Relaxed structures from a DFT study of an O vacancy holding one H in amorphous In-Ga-Zn oxide (In:Ga:Zn = 2:1:1)

They can include metastable forms and reference structures, such as a clean host or a free molecule. Learned potentials proposed many of the starting structures, and made any amorphous part.

A periodic cell (Ga18HIn36O98Zn18, charge +1), relaxed in HSE06:
171
Lattice="12.996 0 0 0 12.996 0 0 0 12.996" pbc="T T T"
In 0.942 6.777 0.036
H 4.999 9.39 0.023
Zn 4.411 11.71 0.035
O 3.38 1.508 0.198
O 10.927 12.447 0.248
O 10.486 2.185 0.327
In 10.754 6.717 0.394
O 8.363 12.592 0.497
In 7.438 8.541 0.577
O 5.53 0.017 0.913
In 12.054 3.6 0.938
In 4.809 6.742 0.941
Zn 8.907 3.692 1.114
Zn 6.096 3.844 1.182
Ga 9.763 0.662 1.259
O 9.183 7.771 1.253
Ga 2.443 9.256 1.348
O 0.92 10.567 1.258
Zn 2.462 4.292 1.366
O 0.644 5.138 1.464
O 8.228 1.943 1.599
O 6.674 10.18 1.649
O 10.454 4.821 1.691
O 3.595 10.808 1.817
Zn 7.005 12.066 1.838
O 1.196 0.548 1.897
O 1.241 7.915 1.93
In 4.207 1.255 2.084
O 6.466 7.395 2.128
O 3.862 8.249 2.144
O 3.935 5.392 2.286
O 11.634 7.381 2.26
O 7.455 4.508 2.441
O 2.757 2.915 2.71
In 12.789 9.409 2.692
O 10.854 10.121 2.7
O 12.188 2.553 2.841
O 5.498 2.706 2.779
In 2.004 11.889 2.754
In 5.118 9.71 2.868
O 10.14 0.346 3.046
In 9.914 8.283 3.064
Ga 7.237 6.141 3.233
In 0.173 6.352 3.246
O 6.877 0.009 3.537
In 1.094 1.967 3.51
In 7.404 2.12 3.478
Ga 10.152 4.92 3.504
Zn 4.222 3.925 3.631
Zn 3.443 6.844 3.569
O 3.352 0.28 3.769
Ga 10.838 1.84 3.856
O 8.998 6.33 3.902
Zn 10.303 11.525 3.853
O 1.013 10.644 3.977
O 9.572 3.244 4.141
O 11.715 5.293 4.367
O 1.865 6.123 4.438
O 12.925 8.17 4.583
O 5.941 10.162 4.678
O 6.371 6.48 4.865
Ga 6.887 11.826 4.936
O 3.663 8.118 5.031
O 9.688 8.759 5.011
O 0.928 3.141 5.24
O 8.695 11.537 5.238
O 1.015 0.523 5.3
O 4.217 4.536 5.405
O 7.284 2.543 5.518
O 11.501 11.248 5.487
Ga 2.901 0.423 5.593
O 10.955 1.37 5.625
In 5.593 8.303 5.771
In 2.152 4.615 5.92
Zn 8.865 6.982 5.852
In 1.678 7.889 5.855
In 11.585 9.04 5.932
In 0.574 11.493 5.853
Ga 11.795 5.485 6.203
O 2.782 11.688 6.233
Zn 12.762 2.039 6.337
O 5.83 12.505 6.294
Zn 10.295 12.664 6.315
In 9.258 3.154 6.354
In 6.064 4.992 6.368
Zn 8.88 9.995 6.401
O 10.722 6.913 6.637
O 7.563 8.511 6.649
In 5.882 1.613 6.745
O 0.471 6.028 6.686
O 3.755 1.536 6.806
O 8.212 5.064 6.798
O 11.206 3.931 6.937
O 0.643 9.543 6.864
In 4.455 11.287 7.331
O 4.82 9.226 7.542
O 10.45 9.518 7.65
O 5.536 3.573 7.843
O 5.822 6.724 7.858
O 2.302 7.484 7.87
O 9.446 12.195 7.935
O 2.337 4.429 7.959
O 12.646 1.816 8.236
O 9.629 2.333 8.215
O 12.684 11.805 8.265
O 7.007 1.253 8.431
Zn 10.497 7.699 8.389
Ga 7.085 8.069 8.37
In 3.5 2.877 8.625
Ga 11.327 3.096 8.733
Zn 8.483 5.348 8.725
In 0.992 5.964 8.702
Ga 3.768 8.192 8.652
In 1.125 10.25 8.781
In 10.852 11.114 9.021
O 2.235 12.012 9.037
O 8.688 7.299 9.051
In 0.774 0.461 9.31
In 8.856 0.687 9.29
Zn 5.338 5.547 9.323
O 5.045 11.57 9.276
O 12.551 4.47 9.507
O 12.068 7.194 9.522
Zn 5.859 0.237 9.624
Zn 6.623 2.904 9.582
O 7.175 9.239 9.748
O 9.956 4.67 9.772
O 3.01 9.453 9.881
O 4.855 1.844 9.983
O 7.034 4.838 10.038
O 1.978 2.153 10.09
O 4.127 4.366 10.246
O 4.147 7.112 10.172
Zn 3.454 11.468 10.414
Ga 11.328 5.69 10.527
O 0.004 9.889 10.506
O 10.252 12.59 10.538
O 11.045 2.479 10.582
O 10.282 9.674 10.551
O 8.168 2.105 10.831
O 1.41 5.839 10.78
Ga 8.674 8.369 10.773
Ga 11.746 8.498 10.933
O 7.248 12.576 10.888
In 0.809 3.672 11.021
In 6.282 10.651 11.044
Ga 9.48 3.367 11.078
Ga 3.174 5.538 11.252
O 10.249 7.192 11.357
Ga 3.534 8.386 11.448
O 0.265 12.849 11.375
In 4.147 2.719 11.734
In 11.489 0.915 11.847
Ga 7.281 5.479 11.795
O 7.55 7.277 11.848
O 8.16 9.856 12.082
In 9.52 11.383 12.111
O 2.66 11.976 12.149
In 0.881 10.774 12.166
O 11.942 5.199 12.262
O 2.612 4.075 12.403
O 8.755 4.501 12.361
In 7.103 0.989 12.524
O 2.278 9.178 12.502
O 0.184 2.418 12.578
O 3.084 6.776 12.629
O 12.421 8.071 12.598
O 5.134 8.554 12.552
O 5.989 2.667 12.658
In 1.541 0.793 12.836
O 5.768 5.296 12.84

A periodic cell (Ga18HIn36O98Zn18, charge +1), relaxed in r2SCAN:
171
Lattice="12.996 0 0 0 12.996 0 0 0 12.996" pbc="T T T"
O 3.441 1.079 0.001
O 5.907 5.397 0.003
O 5.237 8.54 0.035
O 10.405 2.288 0.118
Zn 4.368 11.69 0.065
O 2.937 6.188 0.175
O 10.979 12.541 0.24
In 10.433 6.442 0.384
In 7.33 8.416 0.485
O 8.395 12.64 0.518
H 6.416 10.668 0.806
In 12.068 3.545 0.916
O 5.615 12.926 0.964
In 4.751 6.754 1.115
Ga 9.8 0.751 1.196
Zn 8.75 3.766 1.179
O 1.041 10.459 1.231
Zn 5.909 3.934 1.317
Zn 2.494 4.427 1.275
O 8.899 7.455 1.352
Ga 2.489 9.089 1.433
O 0.577 5.027 1.463
O 8.239 1.976 1.627
O 6.826 10.36 1.64
O 1.206 0.441 1.843
O 10.407 4.681 1.767
O 3.682 10.706 1.803
O 1.116 7.848 1.894
In 4.199 1.224 1.955
Zn 7.168 12.365 2.025
O 11.508 7.284 2.061
O 6.414 7.6 2.382
O 2.738 2.896 2.502
O 4.235 5.259 2.471
O 3.733 8.134 2.478
O 7.378 4.523 2.569
In 12.732 9.401 2.579
O 10.756 10.069 2.602
In 2.071 11.8 2.741
O 12.138 2.468 2.801
O 5.46 2.62 2.814
In 5.218 9.547 2.788
O 10.104 0.333 2.998
In 9.862 8.202 3.011
In 0.112 6.314 3.136
Ga 7.204 6.204 3.322
In 1.096 1.942 3.395
In 7.404 2.278 3.53
Ga 10.144 4.884 3.572
O 6.921 0.153 3.718
O 3.322 0.331 3.706
Zn 4.101 3.701 3.69
Zn 10.244 11.496 3.77
Ga 10.811 1.791 3.869
Zn 3.634 6.548 3.851
O 0.961 10.601 3.936
O 8.986 6.28 3.983
O 9.525 3.205 4.204
O 11.725 5.272 4.396
O 1.797 6.083 4.385
O 12.77 8.114 4.419
O 5.967 10.152 4.609
O 6.375 6.488 5.004
O 9.562 8.753 4.96
Ga 6.825 11.831 5.007
O 0.944 0.562 5.187
O 0.967 3.145 5.173
O 3.635 7.808 5.329
O 8.647 11.537 5.257
O 4.154 4.524 5.37
O 11.418 11.253 5.379
Ga 2.841 0.483 5.516
O 10.942 1.374 5.641
O 7.124 2.806 5.57
In 1.572 7.896 5.693
In 11.495 9.04 5.821
In 0.492 11.529 5.79
In 2.095 4.655 5.949
Zn 8.803 6.982 5.901
In 5.546 8.409 5.864
O 2.688 11.742 6.109
In 6.126 4.765 6.209
Ga 11.851 5.567 6.223
Zn 12.807 2.009 6.265
O 5.756 12.526 6.346
Zn 10.238 12.653 6.256
In 9.305 3.224 6.412
Zn 8.833 9.993 6.404
O 10.716 6.96 6.61
O 0.525 9.47 6.641
O 7.521 8.518 6.732
O 3.692 1.552 6.794
In 5.841 1.606 6.77
O 0.522 6.198 6.755
O 8.223 5.119 6.895
O 11.278 4.001 6.957
O 4.659 9.446 7.465
In 4.234 11.463 7.453
O 10.435 9.55 7.609
O 5.508 3.618 7.847
O 9.506 12.253 7.939
O 2.402 4.644 7.995
O 12.806 11.762 8.04
O 12.726 1.794 8.165
O 9.711 2.386 8.235
O 5.553 7.131 8.3
O 7.128 1.371 8.386
Zn 10.496 7.741 8.362
O 2.187 7.989 8.354
Ga 7.119 8.183 8.499
In 1.188 9.992 8.548
In 3.52 2.983 8.614
Ga 11.439 3.089 8.706
Zn 8.523 5.373 8.824
In 1.057 6.142 8.828
Ga 4.001 8.255 8.776
O 2.37 11.726 8.876
In 10.958 11.145 8.96
O 8.714 7.341 9.081
In 0.883 0.333 9.158
In 8.943 0.746 9.323
O 5.1 11.737 9.332
O 12.623 4.489 9.505
Zn 5.289 5.62 9.509
O 12.062 7.197 9.505
Zn 6.024 0.318 9.596
Zn 6.672 2.974 9.572
O 7.348 9.447 9.766
O 4.964 1.878 9.938
O 2.049 2.053 9.933
O 9.954 4.705 9.918
O 7.019 4.865 10.069
O 3.907 9.501 10.18
O 4.09 4.33 10.305
O 0.037 9.891 10.255
Zn 3.501 11.457 10.424
O 11.145 2.498 10.526
Ga 11.386 5.695 10.522
O 10.322 9.741 10.514
O 10.333 12.591 10.511
O 4.097 6.94 10.6
Ga 8.765 8.47 10.8
O 8.215 2.2 10.911
O 1.383 5.843 10.927
Ga 11.755 8.549 10.886
O 7.382 12.636 10.893
In 0.854 3.531 10.963
In 6.295 10.742 11.038
O 0.323 12.821 11.163
Ga 9.626 3.346 11.273
Ga 3.153 5.484 11.438
O 10.322 7.295 11.43
In 11.59 0.891 11.747
In 4.111 2.566 11.692
O 7.548 7.305 11.687
Ga 4.018 8.454 11.665
Ga 7.301 5.506 11.814
In 0.968 10.255 12.115
In 9.554 11.425 12.116
O 2.604 11.653 12.109
O 8.27 9.825 12.204
O 2.533 3.791 12.336
O 11.929 5.277 12.296
In 7.114 1.056 12.541
O 8.854 4.668 12.459
O 12.688 8.449 12.457
O 0.178 2.293 12.56
O 2.451 8.757 12.579
In 1.495 0.543 12.773
O 5.866 2.658 12.812
In 0.835 6.76 12.982

A periodic cell (Ga18HIn36O98Zn18, charge +1), relaxed in HSE06:
171
Lattice="12.996 0 0 0 12.996 0 0 0 12.996" pbc="T T T"
O 5.91 5.39 0.001
In 0.847 6.728 0.012
O 5.268 8.497 0.046
O 10.389 2.32 0.097
Zn 4.368 11.612 0.064
O 2.936 6.184 0.176
O 10.905 12.582 0.224
In 10.469 6.474 0.402
In 7.357 8.413 0.471
O 8.34 12.708 0.529
H 6.42 10.643 0.782
In 12.057 3.563 0.901
O 5.555 12.927 0.946
In 4.76 6.733 1.12
Ga 9.767 0.8 1.2
Zn 8.745 3.811 1.212
O 1.059 10.428 1.244
Zn 5.91 3.923 1.312
Zn 2.489 4.42 1.28
O 8.933 7.486 1.351
O 0.574 5.034 1.476
Ga 2.514 9.061 1.464
O 6.826 10.36 1.621
O 8.272 2.021 1.691
O 1.214 0.427 1.832
O 10.416 4.706 1.778
O 3.692 10.669 1.823
In 4.16 1.228 1.929
O 1.133 7.837 1.917
Zn 7.095 12.378 2.012
O 11.526 7.286 2.089
O 6.437 7.591 2.372
O 2.717 2.879 2.508
O 4.209 5.249 2.461
O 3.767 8.11 2.495
O 7.352 4.53 2.586
In 12.765 9.392 2.605
O 10.805 10.059 2.622
In 2.086 11.792 2.721
O 12.139 2.481 2.783
O 5.442 2.599 2.794
In 5.25 9.518 2.778
O 10.126 0.351 2.986
In 9.882 8.214 3.007
In 0.127 6.318 3.157
Ga 7.204 6.207 3.34
In 1.077 1.931 3.385
In 7.369 2.27 3.537
Ga 10.162 4.906 3.581
O 6.915 0.148 3.721
O 3.333 0.307 3.682
Zn 4.097 3.691 3.676
Zn 10.299 11.522 3.745
Ga 10.809 1.814 3.86
Zn 3.632 6.538 3.874
O 0.981 10.617 3.927
O 8.984 6.284 3.986
O 9.547 3.236 4.23
O 11.734 5.301 4.412
O 1.793 6.082 4.414
O 12.796 8.124 4.444
O 5.973 10.138 4.597
O 9.584 8.743 4.946
O 6.351 6.48 5.009
Ga 6.826 11.826 5.005
O 0.963 0.553 5.167
O 0.982 3.129 5.165
O 8.646 11.538 5.249
O 4.145 4.527 5.355
O 3.63 7.808 5.355
O 11.447 11.262 5.371
Ga 2.858 0.482 5.491
O 10.974 1.37 5.614
O 7.104 2.806 5.555
In 1.578 7.885 5.733
In 11.505 9.056 5.813
In 0.516 11.525 5.773
In 2.094 4.638 5.946
Zn 8.82 6.984 5.908
In 5.535 8.418 5.872
O 2.694 11.759 6.118
In 6.116 4.751 6.195
Ga 11.855 5.593 6.24
Zn 10.246 12.659 6.237
Zn 12.815 1.995 6.255
O 5.761 12.52 6.347
In 9.316 3.281 6.4
Zn 8.823 9.975 6.359
O 10.723 6.98 6.628
O 0.539 9.485 6.643
O 7.503 8.516 6.735
O 3.713 1.554 6.761
In 5.851 1.599 6.769
O 0.528 6.203 6.777
O 8.209 5.12 6.897
O 11.277 4.033 6.971
O 4.648 9.466 7.455
In 4.232 11.474 7.451
O 10.425 9.573 7.563
O 5.503 3.604 7.825
O 9.519 12.308 7.932
O 2.386 4.625 7.983
O 12.774 11.743 8.082
O 12.718 1.786 8.156
O 9.7 2.415 8.192
O 5.544 7.17 8.33
O 7.126 1.364 8.385
Zn 10.505 7.787 8.377
O 2.181 7.993 8.361
Ga 7.123 8.2 8.511
In 3.528 2.988 8.606
In 1.156 10.005 8.555
Ga 11.434 3.083 8.702
Zn 8.531 5.382 8.839
In 1.059 6.13 8.837
Ga 3.99 8.28 8.765
In 10.906 11.148 8.941
O 2.34 11.728 8.865
O 8.715 7.35 9.077
In 0.86 0.333 9.156
In 8.971 0.795 9.303
O 5.068 11.754 9.332
O 12.612 4.452 9.54
Zn 5.288 5.652 9.54
O 12.07 7.165 9.51
Zn 6.037 0.311 9.593
Zn 6.655 2.979 9.562
O 7.348 9.449 9.79
O 4.963 1.876 9.94
O 2.051 2.057 9.898
O 9.947 4.698 9.95
O 7.011 4.874 10.069
O 3.92 9.491 10.189
O 4.082 4.33 10.294
O 0.117 9.842 10.306
O 10.366 9.658 10.402
Zn 3.457 11.447 10.412
O 11.057 2.429 10.483
Ga 11.384 5.68 10.542
O 10.292 12.567 10.508
O 4.097 6.931 10.626
Ga 8.8 8.47 10.802
O 8.189 2.184 10.899
O 1.384 5.821 10.919
Ga 11.794 8.523 10.884
O 7.362 12.606 10.916
In 0.886 3.516 10.953
In 6.243 10.728 11.019
O 0.308 12.88 11.154
Ga 9.602 3.326 11.295
Ga 3.15 5.482 11.44
O 10.347 7.284 11.447
In 11.567 0.893 11.741
In 4.108 2.574 11.678
O 7.58 7.302 11.691
Ga 4.051 8.447 11.675
Ga 7.306 5.509 11.816
In 1.015 10.192 12.148
In 9.452 11.507 12.116
O 2.583 11.657 12.116
O 8.367 9.799 12.218
O 2.54 3.796 12.329
O 11.923 5.273 12.32
In 7.059 1.043 12.5
O 0.155 2.313 12.541
O 8.826 4.645 12.465
O 12.719 8.394 12.462
O 2.507 8.755 12.613
In 1.477 0.548 12.764
O 5.852 2.644 12.807
O 3.396 1.13 12.983

A periodic cell (Ga18HIn36O98Zn18, charge +1), relaxed in r2SCAN:
171
Lattice="12.996 0 0 0 12.996 0 0 0 12.996" pbc="T T T"
O 3.491 1.372 0.086
O 11.038 12.462 0.223
H 5.123 12.827 0.247
O 10.507 2.19 0.252
In 10.381 6.444 0.371
In 7.297 8.554 0.518
O 8.447 12.592 0.499
O 5.676 0.154 0.976
In 12.107 3.527 0.959
In 4.757 6.792 0.999
Ga 9.863 0.649 1.23
Zn 8.833 3.696 1.151
Zn 6.023 3.905 1.209
O 8.891 7.519 1.329
O 0.991 10.534 1.271
Zn 2.481 4.323 1.359
O 0.634 5.057 1.451
Ga 2.446 9.144 1.512
O 8.248 1.933 1.58
O 10.45 4.691 1.724
O 1.124 7.856 1.825
O 6.925 10.184 1.826
O 1.389 0.548 1.857
O 3.705 10.742 1.894
Zn 7.127 12.053 1.87
O 11.525 7.325 2.009
In 4.093 1.281 2.075
O 3.989 5.329 2.289
O 6.354 7.496 2.283
O 7.424 4.545 2.447
O 3.767 8.167 2.406
In 12.722 9.463 2.61
O 10.751 10.115 2.578
O 5.49 2.678 2.748
O 2.753 2.931 2.704
O 12.185 2.453 2.832
In 5.274 9.552 2.845
In 2.083 11.837 2.768
O 10.118 0.32 3.035
In 9.857 8.253 2.971
In 0.108 6.371 3.133
Ga 7.249 6.199 3.237
O 6.854 0.005 3.548
In 1.105 1.944 3.511
In 7.394 2.099 3.483
Ga 10.142 4.881 3.534
Zn 4.252 3.867 3.653
Zn 3.542 6.671 3.746
O 3.382 0.288 3.792
Zn 10.175 11.469 3.807
Ga 10.822 1.799 3.87
O 9.019 6.302 3.917
O 0.962 10.652 3.96
O 9.55 3.205 4.139
O 11.727 5.28 4.341
O 1.79 6.124 4.376
O 12.805 8.157 4.415
O 5.881 10.14 4.733
O 6.468 6.532 4.933
O 9.593 8.796 4.931
Ga 6.801 11.806 4.956
O 0.916 3.186 5.224
O 8.634 11.566 5.248
O 1 0.573 5.272
O 4.218 4.651 5.348
O 3.636 7.881 5.282
O 11.419 11.264 5.378
O 7.253 2.601 5.524
Ga 2.895 0.429 5.594
O 10.931 1.386 5.652
Zn 8.807 7.023 5.825
In 1.583 7.906 5.789
In 11.51 9.056 5.822
In 0.491 11.551 5.83
In 2.138 4.667 5.896
In 5.57 8.326 5.887
O 2.75 11.671 6.143
Ga 11.81 5.534 6.173
Zn 12.766 2.071 6.315
O 5.772 12.515 6.336
Zn 10.258 12.654 6.263
In 9.277 3.159 6.368
In 6.107 4.999 6.358
Zn 8.857 10.037 6.418
O 10.707 6.954 6.573
O 0.483 6.138 6.683
O 7.574 8.562 6.705
O 0.513 9.524 6.681
O 3.725 1.564 6.813
In 5.882 1.61 6.763
O 8.257 5.073 6.833
O 11.253 3.968 6.917
In 4.327 11.363 7.439
O 4.762 9.287 7.633
O 10.462 9.562 7.615
O 5.544 3.589 7.821
O 2.429 4.627 7.948
O 5.878 6.742 7.871
O 9.517 12.209 7.935
O 12.814 11.843 8.018
O 2.072 7.902 8.101
O 12.698 1.839 8.209
O 9.682 2.395 8.257
Zn 10.504 7.742 8.326
O 7.077 1.296 8.439
Ga 7.119 8.091 8.424
In 3.525 2.963 8.598
In 1.206 10.082 8.598
Ga 11.4 3.128 8.711
Zn 8.52 5.377 8.745
In 0.998 6.084 8.723
Ga 3.747 8.277 8.785
O 2.37 11.865 8.862
In 11.011 11.151 8.976
O 8.746 7.336 9.08
In 0.878 0.403 9.178
In 8.924 0.705 9.29
Zn 5.362 5.587 9.34
O 5.099 11.611 9.363
O 12.586 4.531 9.463
O 12.082 7.253 9.471
Zn 6.676 2.938 9.567
Zn 5.927 0.275 9.658
O 9.978 4.766 9.847
O 7.183 9.274 9.79
O 4.925 1.886 9.954
O 2.038 2.147 9.978
O 7.062 4.838 10.05
O 3.145 9.464 10.127
O 4.192 7.077 10.187
O 12.909 10.079 10.224
O 4.149 4.386 10.251
Zn 3.459 11.473 10.412
Ga 11.394 5.768 10.504
O 10.276 9.74 10.528
O 10.341 12.623 10.507
O 11.184 2.584 10.589
O 1.406 5.803 10.8
Ga 8.72 8.442 10.78
O 8.29 2.174 10.862
Ga 11.778 8.601 10.855
O 7.309 12.627 10.932
In 0.837 3.612 10.957
Ga 9.604 3.425 11.137
In 6.309 10.694 11.117
O 0.333 12.904 11.197
Ga 3.18 5.537 11.287
O 10.389 7.312 11.431
Ga 3.786 8.332 11.598
In 4.224 2.733 11.724
In 11.588 0.923 11.777
Ga 7.288 5.494 11.803
O 7.649 7.269 11.796
O 8.198 9.88 12.115
In 0.943 10.443 12.107
In 9.599 11.39 12.087
O 2.601 11.857 12.099
O 12.002 5.338 12.274
O 12.903 8.486 12.302
O 2.655 4.038 12.411
O 8.877 4.64 12.426
In 7.301 1.118 12.54
O 0.262 2.389 12.574
O 6.083 2.75 12.641
O 3.03 6.785 12.652
O 2.695 9.344 12.694
In 1.603 0.673 12.751
O 5.237 8.535 12.78
O 5.792 5.359 12.871
In 0.771 6.699 12.95
Zn 4.178 10.829 12.93

A periodic cell (Ga18HIn36O98Zn18, charge +1), relaxed in HSE06:
171
Lattice="12.996 0 0 0 12.996 0 0 0 12.996" pbc="T T T"
O 3.458 1.343 0.067
O 11.005 12.468 0.192
H 5.082 12.905 0.208
O 10.526 2.184 0.28
In 10.426 6.485 0.385
In 7.311 8.544 0.501
O 8.434 12.616 0.489
O 5.629 0.137 0.969
In 12.11 3.533 0.962
In 4.774 6.761 1.013
Ga 9.861 0.653 1.226
Zn 8.846 3.713 1.171
Zn 6.039 3.882 1.211
O 8.941 7.576 1.305
O 1.007 10.494 1.286
Zn 2.48 4.318 1.359
O 0.637 5.064 1.457
Ga 2.474 9.116 1.548
O 8.249 1.944 1.587
O 10.464 4.715 1.72
O 1.141 7.845 1.848
O 6.922 10.162 1.799
Zn 7.096 12.032 1.821
O 1.363 0.526 1.851
O 3.703 10.712 1.919
O 11.541 7.332 2.043
In 4.08 1.283 2.055
O 3.987 5.318 2.297
O 6.383 7.479 2.269
O 7.418 4.551 2.447
O 3.798 8.139 2.435
In 12.748 9.457 2.638
O 10.791 10.11 2.604
O 2.749 2.911 2.692
In 2.088 11.83 2.749
O 12.207 2.466 2.833
O 5.486 2.649 2.76
In 5.298 9.524 2.826
O 10.131 0.339 3.027
In 9.871 8.267 2.969
In 0.124 6.38 3.149
Ga 7.243 6.189 3.252
In 1.112 1.927 3.507
In 7.375 2.025 3.467
Ga 10.161 4.908 3.531
O 6.844 12.949 3.519
Zn 4.25 3.852 3.649
O 3.366 0.289 3.767
Zn 3.548 6.656 3.781
Zn 10.208 11.488 3.799
Ga 10.83 1.823 3.859
O 9.015 6.313 3.908
O 0.97 10.675 3.958
O 9.589 3.239 4.144
O 11.736 5.314 4.35
O 1.784 6.125 4.4
O 12.827 8.171 4.442
O 5.888 10.114 4.711
O 6.443 6.542 4.934
O 9.616 8.787 4.925
Ga 6.803 11.784 4.942
O 0.949 3.165 5.222
O 8.636 11.558 5.231
O 1.015 0.565 5.272
O 4.211 4.666 5.338
O 3.621 7.871 5.326
O 11.436 11.273 5.382
O 7.329 2.465 5.501
Ga 2.911 0.428 5.58
O 10.947 1.389 5.631
Zn 8.818 7.026 5.819
In 1.58 7.901 5.824
In 11.518 9.076 5.82
In 0.505 11.554 5.819
In 2.136 4.662 5.893
In 5.552 8.343 5.893
Ga 11.81 5.55 6.183
O 2.761 11.687 6.164
Zn 10.259 12.664 6.249
Zn 12.767 2.072 6.307
In 9.275 3.171 6.347
O 5.782 12.492 6.325
In 6.069 5.057 6.391
Zn 8.857 10.025 6.388
O 10.706 6.963 6.583
In 5.908 1.591 6.748
O 0.483 6.142 6.706
O 7.557 8.569 6.698
O 0.521 9.543 6.683
O 3.76 1.564 6.782
O 8.228 5.059 6.82
O 11.247 3.984 6.917
In 4.338 11.362 7.435
O 4.74 9.287 7.64
O 10.462 9.577 7.598
O 5.553 3.573 7.781
O 2.432 4.624 7.932
O 5.892 6.748 7.886
O 9.51 12.248 7.924
O 12.771 11.836 8.047
O 2.043 7.919 8.138
O 12.688 1.843 8.203
O 9.672 2.424 8.238
Zn 10.514 7.764 8.332
O 7.068 1.29 8.438
Ga 7.123 8.112 8.422
In 3.544 2.975 8.578
In 1.147 10.113 8.603
Ga 11.396 3.135 8.705
Zn 8.515 5.398 8.732
In 1.005 6.071 8.734
Ga 3.716 8.305 8.81
O 2.316 11.86 8.873
In 10.96 11.168 8.965
O 8.746 7.359 9.07
In 0.858 0.416 9.175
In 8.926 0.743 9.264
Zn 5.372 5.628 9.387
O 5.06 11.635 9.354
Zn 6.652 2.948 9.547
O 12.582 4.521 9.483
O 12.081 7.25 9.484
Zn 5.924 0.276 9.661
O 9.974 4.796 9.845
O 7.174 9.283 9.795
O 4.918 1.895 9.944
O 2.045 2.166 9.927
O 7.067 4.845 10.051
O 4.159 4.383 10.246
O 4.18 7.078 10.184
O 3.176 9.459 10.181
O 12.955 10.055 10.283
Zn 3.42 11.469 10.409
Ga 11.398 5.771 10.518
O 10.297 9.747 10.504
O 10.299 12.636 10.495
O 11.128 2.583 10.577
O 8.266 2.176 10.849
O 1.418 5.765 10.794
Ga 8.724 8.451 10.777
In 0.863 3.596 10.94
Ga 11.786 8.599 10.865
O 7.273 12.627 10.954
Ga 9.565 3.447 11.101
In 6.286 10.698 11.123
O 0.309 0.016 11.172
Ga 3.186 5.519 11.291
O 10.39 7.334 11.44
Ga 3.824 8.316 11.62
In 4.208 2.707 11.712
In 11.552 0.944 11.768
Ga 7.299 5.498 11.809
O 7.664 7.269 11.789
O 8.21 9.883 12.101
In 0.985 10.344 12.141
In 9.569 11.413 12.069
O 2.537 11.831 12.105
O 11.999 5.373 12.289
O 12.909 8.438 12.316
O 2.679 4.021 12.409
O 8.861 4.614 12.421
In 7.297 1.122 12.524
O 0.26 2.428 12.569
O 6.04 2.703 12.662
O 3.036 6.76 12.656
O 2.737 9.309 12.735
In 1.562 0.663 12.755
O 5.261 8.465 12.8
O 5.809 5.343 12.875
Zn 4.159 10.845 12.943
In 0.795 6.681 12.967
